Relaxed structures: Fm-3m SrS(100) on Fm-3m PbSe(100)

1 cell of SrS(100) on 1 of PbSe(100), with [01-1] along [011]; the film is strained by +2.0% and +2.0% in the plane and −0.5% along its normal. The learned potential PET-MAD placed the film on the substrate, for up to three pairs of terminations. DFT then relaxed up to 6 Å on each side of the interface, with the rest of the substrate held and the rest of the film rigid, and the same atoms of each slab alone.

The interface (8 Pb, 6 S, 8 Se and 6 Sr atoms), relaxed in r2SCAN+rVV10:
28
Lattice="4.3452 0 0 0 4.3452 0 0 0 53.76" pbc="T T F"
Se 4.343 4.338 7.146
Pb 2.167 2.171 7.166
Pb 4.342 0 10.043
Se 2.168 2.169 10.051
Se 0 0 13.252
Pb 2.173 2.173 13.252
Pb 0 0 16.325
Se 2.173 2.173 16.325
Se 0 0 19.397
Pb 2.173 2.173 19.397
Pb 0 0 22.47
Se 2.173 2.173 22.47
Pb 2.171 2.174 25.523
Se 4.344 0.001 25.552
Pb 4.343 0.002 28.63
Se 2.173 2.174 28.604
Sr 2.17 2.171 31.667
S 4.342 4.344 31.669
S 2.169 2.17 34.661
Sr 4.342 4.343 34.656
Sr 2.169 2.169 37.648
S 4.342 4.342 37.648
S 2.169 2.169 40.646
Sr 4.342 4.342 40.646
S 4.343 0 43.636
Sr 2.175 2.174 43.649
S 2.171 2.172 46.616
Sr 4.345 4.343 46.568

The strained slab of Fm-3m SrS(100) alone (6 S and 6 Sr atoms), relaxed in r2SCAN+rVV10:
12
Lattice="4.3452 0 0 0 4.3452 0 0 0 28" pbc="T T F"
S 4.343 4.339 6.528
Sr 2.17 2.165 6.578
S 2.168 2.167 9.513
Sr 4.34 4.337 9.498
Sr 2.168 2.165 12.504
S 4.341 4.338 12.504
S 2.168 2.165 15.502
Sr 4.341 4.338 15.502
Sr 2.174 2.17 18.505
S 4.343 4.341 18.492
Sr 4.344 4.34 21.424
S 2.171 2.168 21.472
